Relaxed crystal structures

Fe8VO4(PO4)7 (P1), relaxed in r2SCAN+U:
{"group": "P1", "cell": {"a": 8.802, "b": 9.346, "c": 9.546, "alpha": 89.76, "beta": 90.38, "gamma": 89.97}, "sites": [["Fe", "1a", 0.0688, 0.2126, 0.1015], ["Fe", "1a", 0.9216, 0.7919, 0.9134], ["Fe", "1a", 0.4461, 0.797, 0.6016], ["Fe", "1a", 0.5689, 0.2159, 0.3894], ["Fe", "1a", 0.5668, 0.2952, 0.8917], ["Fe", "1a", 0.4247, 0.7158, 0.0975], ["Fe", "1a", 0.9294, 0.7144, 0.3892], ["Fe", "1a", 0.0678, 0.2769, 0.6], ["V", "1a", 0.1191, 0.6173, 0.683], ["P", "1a", 0.8836, 0.3825, 0.3218], ["P", "1a", 0.3804, 0.3846, 0.1684], ["P", "1a", 0.6167, 0.6251, 0.8278], ["P", "1a", 0.6163, 0.8869, 0.3173], ["P", "1a", 0.387, 0.1229, 0.6683], ["P", "1a", 0.8786, 0.1175, 0.8262], ["P", "1a", 0.116, 0.8864, 0.1812], ["O", "1a", 0.0151, 0.1572, 0.9201], ["O", "1a", 0.9729, 0.8482, 0.095], ["O", "1a", 0.4852, 0.8469, 0.4159], ["O", "1a", 0.5198, 0.1668, 0.5731], ["O", "1a", 0.5153, 0.3443, 0.0747], ["O", "1a", 0.4758, 0.6663, 0.9139], ["O", "1a", 0.9733, 0.663, 0.5734], ["O", "1a", 0.0155, 0.3387, 0.4194], ["O", "1a", 0.0913, 0.7011, 0.8394], ["O", "1a", 0.9012, 0.3036, 0.1821], ["O", "1a", 0.399, 0.307, 0.3094], ["O", "1a", 0.6129, 0.7077, 0.6885], ["O", "1a", 0.5927, 0.8094, 0.1775], ["O", "1a", 0.3997, 0.2065, 0.806], ["O", "1a", 0.9001, 0.186, 0.6814], ["O", "1a", 0.104, 0.8091, 0.3228], ["O", "1a", 0.1219, 0.0486, 0.2043], ["O", "1a", 0.8707, 0.9547, 0.8092], ["O", "1a", 0.3968, 0.9625, 0.7009], ["O", "1a", 0.6168, 0.0489, 0.2915], ["O", "1a", 0.6145, 0.4643, 0.7968], ["O", "1a", 0.3796, 0.5465, 0.1937], ["O", "1a", 0.8886, 0.5442, 0.2939], ["O", "1a", 0.1189, 0.4359, 0.7062], ["O", "1a", 0.2351, 0.1545, 0.5956], ["O", "1a", 0.7678, 0.8428, 0.3838], ["O", "1a", 0.2592, 0.8399, 0.1036], ["O", "1a", 0.7311, 0.17, 0.8924], ["O", "1a", 0.7314, 0.3439, 0.3887], ["O", "1a", 0.286, 0.6689, 0.6096], ["O", "1a", 0.7614, 0.6613, 0.9102], ["O", "1a", 0.2307, 0.3411, 0.0981]]}

BiFe7(PO4)8 (P1), relaxed in r2SCAN+U:
{"group": "P1", "cell": {"a": 8.661, "b": 9.453, "c": 9.086, "alpha": 90.23, "beta": 88.83, "gamma": 85.51}, "sites": [["Bi", "1a", 0.1472, 0.1856, 0.1105], ["Fe", "1a", 0.9033, 0.7875, 0.8951], ["Fe", "1a", 0.4114, 0.7917, 0.5966], ["Fe", "1a", 0.5772, 0.219, 0.411], ["Fe", "1a", 0.5775, 0.2917, 0.908], ["Fe", "1a", 0.4112, 0.7289, 0.0948], ["Fe", "1a", 0.8975, 0.6932, 0.4026], ["Fe", "1a", 0.0829, 0.2883, 0.6015], ["P", "1a", 0.1095, 0.6144, 0.68], ["P", "1a", 0.897, 0.3683, 0.3116], ["P", "1a", 0.3963, 0.4205, 0.1993], ["P", "1a", 0.6027, 0.6134, 0.811], ["P", "1a", 0.589, 0.8945, 0.3117], ["P", "1a", 0.4023, 0.1144, 0.6951], ["P", "1a", 0.8986, 0.1129, 0.82], ["P", "1a", 0.0729, 0.8672, 0.1908], ["O", "1a", 0.0469, 0.1293, 0.907], ["O", "1a", 0.9398, 0.834, 0.0894], ["O", "1a", 0.447, 0.8585, 0.4061], ["O", "1a", 0.5444, 0.156, 0.6048], ["O", "1a", 0.5297, 0.3517, 0.0995], ["O", "1a", 0.4558, 0.6616, 0.9028], ["O", "1a", 0.9591, 0.6472, 0.5938], ["O", "1a", 0.0426, 0.3331, 0.4046], ["O", "1a", 0.0855, 0.6811, 0.8336], ["O", "1a", 0.9321, 0.3041, 0.1577], ["O", "1a", 0.4089, 0.34, 0.3474], ["O", "1a", 0.5858, 0.6766, 0.6558], ["O", "1a", 0.5752, 0.8316, 0.157], ["O", "1a", 0.4057, 0.1915, 0.8452], ["O", "1a", 0.9123, 0.199, 0.6775], ["O", "1a", 0.076, 0.7632, 0.3198], ["O", "1a", 0.0467, 0.0198, 0.2471], ["O", "1a", 0.886, 0.9553, 0.7834], ["O", "1a", 0.4081, 0.9538, 0.72], ["O", "1a", 0.588, 0.0555, 0.2942], ["O", "1a", 0.6178, 0.4513, 0.7966], ["O", "1a", 0.4232, 0.5772, 0.2262], ["O", "1a", 0.8605, 0.5288, 0.2993], ["O", "1a", 0.1398, 0.453, 0.6948], ["O", "1a", 0.2553, 0.1586, 0.6106], ["O", "1a", 0.7368, 0.8355, 0.3865], ["O", "1a", 0.2287, 0.8502, 0.1039], ["O", "1a", 0.7539, 0.1672, 0.9089], ["O", "1a", 0.7594, 0.3055, 0.3872], ["O", "1a", 0.2459, 0.677, 0.6012], ["O", "1a", 0.7447, 0.6652, 0.885], ["O", "1a", 0.24, 0.4087, 0.1304]]}

Fe8TaO4(PO4)7 (P1), relaxed in r2SCAN+U:
{"group": "P1", "cell": {"a": 8.899, "b": 9.404, "c": 9.771, "alpha": 89.53, "beta": 90.77, "gamma": 90.19}, "sites": [["Fe", "1a", 0.0688, 0.2126, 0.1015], ["Fe", "1a", 0.9108, 0.7991, 0.9236], ["Fe", "1a", 0.4593, 0.8084, 0.6026], ["Fe", "1a", 0.5683, 0.2194, 0.379], ["Fe", "1a", 0.5639, 0.3059, 0.8832], ["Fe", "1a", 0.4199, 0.7188, 0.0955], ["Fe", "1a", 0.9296, 0.7157, 0.3765], ["Fe", "1a", 0.0659, 0.2715, 0.5998], ["Ta", "1a", 0.1187, 0.6237, 0.6825], ["P", "1a", 0.8853, 0.381, 0.3217], ["P", "1a", 0.3791, 0.385, 0.1574], ["P", "1a", 0.6124, 0.6375, 0.8347], ["P", "1a", 0.6162, 0.8889, 0.3145], ["P", "1a", 0.3905, 0.1336, 0.6569], ["P", "1a", 0.875, 0.1232, 0.8306], ["P", "1a", 0.1156, 0.8878, 0.1795], ["O", "1a", 0.0091, 0.1607, 0.9247], ["O", "1a", 0.9693, 0.8526, 0.1], ["O", "1a", 0.495, 0.8486, 0.4185], ["O", "1a", 0.5164, 0.1801, 0.5596], ["O", "1a", 0.5086, 0.3462, 0.0623], ["O", "1a", 0.4697, 0.6768, 0.9142], ["O", "1a", 0.9709, 0.6713, 0.5579], ["O", "1a", 0.0085, 0.3375, 0.4252], ["O", "1a", 0.0738, 0.7112, 0.8453], ["O", "1a", 0.9076, 0.2995, 0.188], ["O", "1a", 0.402, 0.3069, 0.2945], ["O", "1a", 0.6187, 0.7248, 0.7016], ["O", "1a", 0.5818, 0.8139, 0.1787], ["O", "1a", 0.4037, 0.2201, 0.789], ["O", "1a", 0.9054, 0.1788, 0.6855], ["O", "1a", 0.1055, 0.8116, 0.3186], ["O", "1a", 0.1275, 0.0491, 0.1994], ["O", "1a", 0.855, 0.9615, 0.8245], ["O", "1a", 0.4083, 0.9757, 0.6928], ["O", "1a", 0.6166, 0.0503, 0.2904], ["O", "1a", 0.6085, 0.4794, 0.7983], ["O", "1a", 0.3789, 0.5457, 0.1828], ["O", "1a", 0.8954, 0.541, 0.2906], ["O", "1a", 0.1174, 0.4285, 0.7032], ["O", "1a", 0.2364, 0.1569, 0.589], ["O", "1a", 0.7705, 0.8434, 0.3694], ["O", "1a", 0.2527, 0.8372, 0.1009], ["O", "1a", 0.7314, 0.189, 0.8859], ["O", "1a", 0.7299, 0.3464, 0.379], ["O", "1a", 0.3008, 0.6826, 0.6156], ["O", "1a", 0.7518, 0.6683, 0.9235], ["O", "1a", 0.2284, 0.3416, 0.0925]]}

LuFe7(PO4)8 (P1), relaxed in r2SCAN+U:
{"group": "P1", "cell": {"a": 8.788, "b": 9.35, "c": 9.238, "alpha": 90.14, "beta": 90.32, "gamma": 89.56}, "sites": [["Lu", "1a", 0.0691, 0.231, 0.1213], ["Fe", "1a", 0.9335, 0.7864, 0.8951], ["Fe", "1a", 0.4273, 0.7915, 0.5993], ["Fe", "1a", 0.5659, 0.2204, 0.4041], ["Fe", "1a", 0.5723, 0.2884, 0.8942], ["Fe", "1a", 0.4413, 0.7196, 0.1022], ["Fe", "1a", 0.9248, 0.7227, 0.4053], ["Fe", "1a", 0.0671, 0.2861, 0.5839], ["P", "1a", 0.1178, 0.6173, 0.6784], ["P", "1a", 0.8613, 0.3926, 0.3191], ["P", "1a", 0.3958, 0.3987, 0.1785], ["P", "1a", 0.6192, 0.6176, 0.8179], ["P", "1a", 0.6193, 0.8969, 0.3221], ["P", "1a", 0.3791, 0.1187, 0.6802], ["P", "1a", 0.8846, 0.1154, 0.8124], ["P", "1a", 0.1203, 0.8761, 0.1815], ["O", "1a", 0.013, 0.1628, 0.9134], ["O", "1a", 0.9817, 0.842, 0.0841], ["O", "1a", 0.4811, 0.8534, 0.4138], ["O", "1a", 0.5191, 0.1582, 0.5894], ["O", "1a", 0.5271, 0.343, 0.0837], ["O", "1a", 0.483, 0.6594, 0.9138], ["O", "1a", 0.9774, 0.6716, 0.5936], ["O", "1a", 0.0126, 0.3298, 0.3871], ["O", "1a", 0.1053, 0.6808, 0.8312], ["O", "1a", 0.8569, 0.3291, 0.1674], ["O", "1a", 0.3963, 0.3117, 0.3205], ["O", "1a", 0.5996, 0.6951, 0.6722], ["O", "1a", 0.6088, 0.8209, 0.1751], ["O", "1a", 0.3929, 0.198, 0.8253], ["O", "1a", 0.9023, 0.1903, 0.6649], ["O", "1a", 0.1037, 0.7911, 0.3228], ["O", "1a", 0.1232, 0.0354, 0.2157], ["O", "1a", 0.8916, 0.9527, 0.7888], ["O", "1a", 0.3774, 0.9567, 0.7059], ["O", "1a", 0.6171, 0.0587, 0.2958], ["O", "1a", 0.62, 0.4554, 0.7922], ["O", "1a", 0.4213, 0.5564, 0.2166], ["O", "1a", 0.8683, 0.5552, 0.311], ["O", "1a", 0.1149, 0.4534, 0.6848], ["O", "1a", 0.2337, 0.1626, 0.5987], ["O", "1a", 0.7678, 0.8572, 0.4001], ["O", "1a", 0.2671, 0.8327, 0.1042], ["O", "1a", 0.7295, 0.1547, 0.8778], ["O", "1a", 0.7267, 0.3495, 0.4127], ["O", "1a", 0.2649, 0.6639, 0.605], ["O", "1a", 0.7682, 0.6617, 0.8911], ["O", "1a", 0.2434, 0.3795, 0.1022]]}

Fe7(BP4O16)(PO4)4 (P1), relaxed in r2SCAN+U:
{"group": "P1", "cell": {"a": 8.587, "b": 8.971, "c": 9.528, "alpha": 90.67, "beta": 89.7, "gamma": 89.31}, "sites": [["B", "1a", 0.0506, 0.208, 0.1179], ["Fe", "1a", 0.9433, 0.7858, 0.9087], ["Fe", "1a", 0.4519, 0.7813, 0.6023], ["Fe", "1a", 0.5449, 0.219, 0.3758], ["Fe", "1a", 0.556, 0.2796, 0.9093], ["Fe", "1a", 0.4139, 0.7126, 0.0963], ["Fe", "1a", 0.9481, 0.7137, 0.392], ["Fe", "1a", 0.0572, 0.275, 0.6132], ["P", "1a", 0.1275, 0.6186, 0.6711], ["P", "1a", 0.88, 0.3678, 0.3172], ["P", "1a", 0.3284, 0.375, 0.1729], ["P", "1a", 0.6259, 0.6145, 0.8316], ["P", "1a", 0.616, 0.8745, 0.316], ["P", "1a", 0.3821, 0.1184, 0.6666], ["P", "1a", 0.8851, 0.1262, 0.8691], ["P", "1a", 0.1173, 0.9094, 0.181], ["O", "1a", 0.0163, 0.1609, 0.9739], ["O", "1a", 0.9831, 0.8467, 0.0929], ["O", "1a", 0.4833, 0.8341, 0.4167], ["O", "1a", 0.5081, 0.1705, 0.5632], ["O", "1a", 0.4699, 0.3268, 0.0833], ["O", "1a", 0.4783, 0.6639, 0.9135], ["O", "1a", 0.9882, 0.6646, 0.5793], ["O", "1a", -0.0209, 0.3027, 0.4345], ["O", "1a", 0.1128, 0.6956, 0.8154], ["O", "1a", 0.9114, 0.2784, 0.1804], ["O", "1a", 0.3564, 0.3118, 0.3199], ["O", "1a", 0.6214, 0.6841, 0.6854], ["O", "1a", 0.5968, 0.7818, 0.1809], ["O", "1a", 0.3906, 0.2106, 0.8023], ["O", "1a", 0.9008, 0.2245, 0.7401], ["O", "1a", 0.11, 0.8348, 0.3249], ["O", "1a", 0.1005, 0.0792, 0.2021], ["O", "1a", 0.9024, 0.9641, 0.8183], ["O", "1a", 0.4118, 0.9552, 0.7044], ["O", "1a", 0.6052, 0.0414, 0.2833], ["O", "1a", 0.6296, 0.4449, 0.8155], ["O", "1a", 0.3193, 0.546, 0.1781], ["O", "1a", 0.9198, 0.5323, 0.295], ["O", "1a", 0.1312, 0.4501, 0.6918], ["O", "1a", 0.2196, 0.135, 0.6026], ["O", "1a", 0.7728, 0.8384, 0.384], ["O", "1a", 0.2736, 0.8742, 0.1084], ["O", "1a", 0.7245, 0.1499, 0.9362], ["O", "1a", 0.7065, 0.3557, 0.3526], ["O", "1a", 0.2786, 0.6613, 0.598], ["O", "1a", 0.7719, 0.6624, 0.9101], ["O", "1a", 0.1764, 0.318, 0.1102]]}

Fe7Sc(PO4)8 (P1), relaxed in r2SCAN+U:
{"group": "P1", "cell": {"a": 8.789, "b": 9.33, "c": 9.473, "alpha": 89.69, "beta": 89.83, "gamma": 90.12}, "sites": [["Sc", "1a", 0.0735, 0.217, 0.0987], ["Fe", "1a", 0.9312, 0.7859, 0.8955], ["Fe", "1a", 0.4292, 0.789, 0.603], ["Fe", "1a", 0.5739, 0.2124, 0.4046], ["Fe", "1a", 0.5689, 0.2868, 0.8943], ["Fe", "1a", 0.4397, 0.7123, 0.1046], ["Fe", "1a", 0.93, 0.7125, 0.4003], ["Fe", "1a", 0.0687, 0.2881, 0.5998], ["P", "1a", 0.1177, 0.6163, 0.6769], ["P", "1a", 0.8809, 0.3851, 0.3267], ["P", "1a", 0.3974, 0.3842, 0.1774], ["P", "1a", 0.6177, 0.6172, 0.8225], ["P", "1a", 0.62, 0.8851, 0.3269], ["P", "1a", 0.3804, 0.1178, 0.6791], ["P", "1a", 0.8799, 0.1146, 0.8137], ["P", "1a", 0.1195, 0.8742, 0.1738], ["O", "1a", 0.0135, 0.1603, 0.9076], ["O", "1a", 0.9827, 0.8343, 0.0803], ["O", "1a", 0.4817, 0.8436, 0.419], ["O", "1a", 0.5193, 0.1595, 0.5881], ["O", "1a", 0.5303, 0.3388, 0.0812], ["O", "1a", 0.4843, 0.6583, 0.9197], ["O", "1a", 0.9815, 0.659, 0.584], ["O", "1a", 0.0223, 0.3444, 0.4151], ["O", "1a", 0.1017, 0.6931, 0.819], ["O", "1a", 0.8939, 0.309, 0.1847], ["O", "1a", 0.4079, 0.3012, 0.3174], ["O", "1a", 0.5994, 0.6979, 0.682], ["O", "1a", 0.6046, 0.8116, 0.1831], ["O", "1a", 0.3951, 0.1939, 0.822], ["O", "1a", 0.8974, 0.1896, 0.6697], ["O", "1a", 0.1008, 0.7988, 0.3172], ["O", "1a", 0.123, 0.0365, 0.195], ["O", "1a", 0.8817, 0.9516, 0.7934], ["O", "1a", 0.378, 0.9551, 0.7029], ["O", "1a", 0.6237, 0.0477, 0.3035], ["O", "1a", 0.6145, 0.4554, 0.7946], ["O", "1a", 0.4078, 0.5448, 0.2091], ["O", "1a", 0.878, 0.5474, 0.3013], ["O", "1a", 0.1158, 0.4537, 0.702], ["O", "1a", 0.2336, 0.1628, 0.6047], ["O", "1a", 0.7673, 0.8397, 0.4], ["O", "1a", 0.2677, 0.8276, 0.1029], ["O", "1a", 0.7292, 0.1571, 0.8834], ["O", "1a", 0.7362, 0.3405, 0.4058], ["O", "1a", 0.2674, 0.6591, 0.6049], ["O", "1a", 0.7689, 0.6568, 0.8922], ["O", "1a", 0.246, 0.3509, 0.1056]]}

Fe7In(PO4)8 (P1), relaxed in r2SCAN+U:
{"group": "P1", "cell": {"a": 8.709, "b": 9.318, "c": 9.341, "alpha": 89.98, "beta": 90.52, "gamma": 89.91}, "sites": [["In", "1a", 0.0699, 0.2157, 0.1039], ["Fe", "1a", 0.9307, 0.789, 0.8967], ["Fe", "1a", 0.429, 0.7876, 0.6003], ["Fe", "1a", 0.5649, 0.2158, 0.4028], ["Fe", "1a", 0.572, 0.2864, 0.8993], ["Fe", "1a", 0.4375, 0.7148, 0.1025], ["Fe", "1a", 0.9277, 0.7143, 0.3998], ["Fe", "1a", 0.0656, 0.2875, 0.5976], ["P", "1a", 0.1168, 0.6155, 0.6792], ["P", "1a", 0.8709, 0.3877, 0.3223], ["P", "1a", 0.3876, 0.3905, 0.1785], ["P", "1a", 0.6185, 0.6154, 0.8221], ["P", "1a", 0.6193, 0.8897, 0.3235], ["P", "1a", 0.38, 0.1159, 0.6803], ["P", "1a", 0.883, 0.1139, 0.8133], ["P", "1a", 0.1215, 0.8807, 0.1792], ["O", "1a", 0.0285, 0.1527, 0.8993], ["O", "1a", 0.9811, 0.8539, 0.0809], ["O", "1a", 0.4809, 0.8449, 0.415], ["O", "1a", 0.5191, 0.1577, 0.5885], ["O", "1a", 0.523, 0.3404, 0.0857], ["O", "1a", 0.4809, 0.6566, 0.9161], ["O", "1a", 0.9773, 0.659, 0.5862], ["O", "1a", 0.0152, 0.3427, 0.4093], ["O", "1a", 0.1029, 0.6924, 0.8238], ["O", "1a", 0.8755, 0.3111, 0.1772], ["O", "1a", 0.392, 0.3046, 0.3191], ["O", "1a", 0.6016, 0.6939, 0.6783], ["O", "1a", 0.6072, 0.8138, 0.1781], ["O", "1a", 0.3971, 0.1919, 0.8255], ["O", "1a", 0.8925, 0.1907, 0.6679], ["O", "1a", 0.1036, 0.793, 0.3171], ["O", "1a", 0.13, 0.0399, 0.2193], ["O", "1a", 0.8768, 0.951, 0.7887], ["O", "1a", 0.3785, 0.953, 0.7037], ["O", "1a", 0.6169, 0.0522, 0.2986], ["O", "1a", 0.6182, 0.4529, 0.7959], ["O", "1a", 0.4053, 0.5505, 0.2127], ["O", "1a", 0.8712, 0.5503, 0.2977], ["O", "1a", 0.1151, 0.4525, 0.7027], ["O", "1a", 0.2313, 0.161, 0.604], ["O", "1a", 0.7697, 0.849, 0.3994], ["O", "1a", 0.268, 0.8364, 0.1017], ["O", "1a", 0.7389, 0.1608, 0.8939], ["O", "1a", 0.7257, 0.3473, 0.4038], ["O", "1a", 0.266, 0.6579, 0.605], ["O", "1a", 0.7688, 0.658, 0.8967], ["O", "1a", 0.2351, 0.3677, 0.0996]]}

Fe8(AsO4)(PO4)7 (P1), relaxed in r2SCAN+U:
{"group": "P1", "cell": {"a": 8.741, "b": 9.313, "c": 9.408, "alpha": 89.92, "beta": 90.25, "gamma": 90.28}, "sites": [["Fe", "1a", 0.0688, 0.2126, 0.1015], ["Fe", "1a", 0.9262, 0.7881, 0.9077], ["Fe", "1a", 0.4374, 0.7896, 0.5982], ["Fe", "1a", 0.5692, 0.2147, 0.3952], ["Fe", "1a", 0.5657, 0.29, 0.8943], ["Fe", "1a", 0.4281, 0.7152, 0.098], ["Fe", "1a", 0.9292, 0.7145, 0.396], ["Fe", "1a", 0.0668, 0.2802, 0.602], ["As", "1a", 0.1183, 0.6142, 0.6829], ["P", "1a", 0.8832, 0.3855, 0.3231], ["P", "1a", 0.3818, 0.3856, 0.1737], ["P", "1a", 0.6175, 0.6183, 0.8218], ["P", "1a", 0.6182, 0.8871, 0.3174], ["P", "1a", 0.3817, 0.1156, 0.6731], ["P", "1a", 0.8775, 0.1144, 0.8244], ["P", "1a", 0.1177, 0.8858, 0.1823], ["O", "1a", 0.0166, 0.155, 0.9174], ["O", "1a", 0.9762, 0.8443, 0.0925], ["O", "1a", 0.482, 0.8449, 0.4123], ["O", "1a", 0.519, 0.1585, 0.5798], ["O", "1a", 0.5186, 0.3451, 0.0796], ["O", "1a", 0.4788, 0.661, 0.913], ["O", "1a", 0.9641, 0.6591, 0.5841], ["O", "1a", 0.0198, 0.3473, 0.42], ["O", "1a", 0.1062, 0.7043, 0.8372], ["O", "1a", 0.8997, 0.3043, 0.1823], ["O", "1a", 0.3984, 0.3073, 0.3165], ["O", "1a", 0.6085, 0.7006, 0.6806], ["O", "1a", 0.6004, 0.8093, 0.1744], ["O", "1a", 0.3955, 0.1953, 0.8153], ["O", "1a", 0.8956, 0.1861, 0.6784], ["O", "1a", 0.1046, 0.8084, 0.326], ["O", "1a", 0.12, 0.0486, 0.2064], ["O", "1a", 0.8713, 0.9512, 0.8041], ["O", "1a", 0.3842, 0.9534, 0.701], ["O", "1a", 0.618, 0.0497, 0.2918], ["O", "1a", 0.6122, 0.4566, 0.7917], ["O", "1a", 0.3817, 0.548, 0.1997], ["O", "1a", 0.8839, 0.5474, 0.2932], ["O", "1a", 0.1162, 0.4372, 0.7178], ["O", "1a", 0.2316, 0.1542, 0.5982], ["O", "1a", 0.7684, 0.8448, 0.3897], ["O", "1a", 0.2644, 0.8423, 0.1058], ["O", "1a", 0.73, 0.1637, 0.8956], ["O", "1a", 0.7331, 0.3436, 0.3957], ["O", "1a", 0.2799, 0.654, 0.5955], ["O", "1a", 0.7668, 0.6543, 0.9001], ["O", "1a", 0.2318, 0.3422, 0.1006]]}

Fe7Al(PO4)8 (P1), relaxed in r2SCAN+U:
{"group": "P1", "cell": {"a": 8.716, "b": 9.229, "c": 9.502, "alpha": 90.1, "beta": 89.83, "gamma": 89.98}, "sites": [["Al", "1a", 0.0638, 0.21, 0.1048], ["Fe", "1a", 0.9339, 0.7869, 0.9005], ["Fe", "1a", 0.4345, 0.7871, 0.6026], ["Fe", "1a", 0.5651, 0.2112, 0.3917], ["Fe", "1a", 0.5641, 0.2879, 0.8969], ["Fe", "1a", 0.426, 0.7104, 0.1009], ["Fe", "1a", 0.9347, 0.7126, 0.3974], ["Fe", "1a", 0.0667, 0.287, 0.6055], ["P", "1a", 0.12, 0.618, 0.6757], ["P", "1a", 0.8849, 0.3803, 0.3226], ["P", "1a", 0.37, 0.3779, 0.1729], ["P", "1a", 0.6191, 0.6183, 0.8246], ["P", "1a", 0.6167, 0.8786, 0.3222], ["P", "1a", 0.3806, 0.1178, 0.6722], ["P", "1a", 0.881, 0.121, 0.8345], ["P", "1a", 0.1166, 0.887, 0.1773], ["O", "1a", 0.0121, 0.1658, 0.933], ["O", "1a", 0.9822, 0.8344, 0.0858], ["O", "1a", 0.4803, 0.839, 0.4179], ["O", "1a", 0.5165, 0.1595, 0.5765], ["O", "1a", 0.5091, 0.3414, 0.0794], ["O", "1a", 0.4804, 0.6603, 0.9168], ["O", "1a", 0.9831, 0.6591, 0.5817], ["O", "1a", 0.016, 0.3381, 0.4223], ["O", "1a", 0.105, 0.6986, 0.8164], ["O", "1a", 0.9089, 0.3004, 0.1829], ["O", "1a", 0.3928, 0.3047, 0.3162], ["O", "1a", 0.606, 0.6975, 0.6833], ["O", "1a", 0.6001, 0.7947, 0.1834], ["O", "1a", 0.3944, 0.2005, 0.8117], ["O", "1a", 0.8978, 0.202, 0.6947], ["O", "1a", 0.1029, 0.8132, 0.3214], ["O", "1a", 0.1076, 0.0512, 0.1959], ["O", "1a", 0.8888, 0.9579, 0.8052], ["O", "1a", 0.3849, 0.9549, 0.7027], ["O", "1a", 0.6144, 0.0419, 0.2923], ["O", "1a", 0.6188, 0.4545, 0.7977], ["O", "1a", 0.3597, 0.5425, 0.1933], ["O", "1a", 0.8886, 0.5441, 0.2963], ["O", "1a", 0.1196, 0.4547, 0.704], ["O", "1a", 0.2287, 0.1552, 0.6007], ["O", "1a", 0.7677, 0.8391, 0.3942], ["O", "1a", 0.2698, 0.8484, 0.1073], ["O", "1a", 0.7261, 0.1567, 0.9024], ["O", "1a", 0.73, 0.3394, 0.3872], ["O", "1a", 0.2705, 0.6583, 0.6024], ["O", "1a", 0.7686, 0.6596, 0.8984], ["O", "1a", 0.2226, 0.3237, 0.1044]]}

Fe7Ga(PO4)8 (P1), relaxed in r2SCAN+U:
{"group": "P1", "cell": {"a": 8.68, "b": 9.244, "c": 9.379, "alpha": 90.17, "beta": 90.14, "gamma": 89.9}, "sites": [["Ga", "1a", 0.0653, 0.2114, 0.1051], ["Fe", "1a", 0.9328, 0.788, 0.9007], ["Fe", "1a", 0.4338, 0.7861, 0.6013], ["Fe", "1a", 0.5645, 0.2139, 0.3954], ["Fe", "1a", 0.5688, 0.2868, 0.9016], ["Fe", "1a", 0.4275, 0.7131, 0.1004], ["Fe", "1a", 0.933, 0.7134, 0.3984], ["Fe", "1a", 0.0678, 0.2861, 0.6025], ["P", "1a", 0.1195, 0.6161, 0.6782], ["P", "1a", 0.8812, 0.3827, 0.3204], ["P", "1a", 0.3725, 0.3833, 0.1771], ["P", "1a", 0.6196, 0.6157, 0.8236], ["P", "1a", 0.6176, 0.8833, 0.321], ["P", "1a", 0.3824, 0.1156, 0.677], ["P", "1a", 0.8838, 0.1178, 0.829], ["P", "1a", 0.1183, 0.8896, 0.1801], ["O", "1a", 0.0242, 0.1578, 0.9219], ["O", "1a", 0.9795, 0.8479, 0.0861], ["O", "1a", 0.4796, 0.8419, 0.4153], ["O", "1a", 0.5194, 0.158, 0.5818], ["O", "1a", 0.5133, 0.3425, 0.0856], ["O", "1a", 0.4789, 0.6578, 0.9148], ["O", "1a", 0.9802, 0.6576, 0.5847], ["O", "1a", 0.0174, 0.3383, 0.4161], ["O", "1a", 0.1055, 0.6955, 0.8215], ["O", "1a", 0.8956, 0.3029, 0.1771], ["O", "1a", 0.3886, 0.306, 0.321], ["O", "1a", 0.6067, 0.6933, 0.6796], ["O", "1a", 0.6029, 0.8016, 0.179], ["O", "1a", 0.397, 0.1964, 0.8193], ["O", "1a", 0.8962, 0.1991, 0.6872], ["O", "1a", 0.1049, 0.8089, 0.3223], ["O", "1a", 0.1166, 0.0528, 0.2104], ["O", "1a", 0.8849, 0.9548, 0.7981], ["O", "1a", 0.3861, 0.9525, 0.7055], ["O", "1a", 0.6149, 0.0466, 0.2927], ["O", "1a", 0.6207, 0.4519, 0.7981], ["O", "1a", 0.3702, 0.5474, 0.2012], ["O", "1a", 0.8857, 0.5463, 0.2941], ["O", "1a", 0.1199, 0.4527, 0.7048], ["O", "1a", 0.2305, 0.1545, 0.6033], ["O", "1a", 0.7686, 0.8433, 0.3957], ["O", "1a", 0.2686, 0.8491, 0.1048], ["O", "1a", 0.734, 0.1578, 0.9052], ["O", "1a", 0.7283, 0.344, 0.3916], ["O", "1a", 0.2691, 0.6576, 0.603], ["O", "1a", 0.7685, 0.6589, 0.9], ["O", "1a", 0.2236, 0.3396, 0.1011]]}
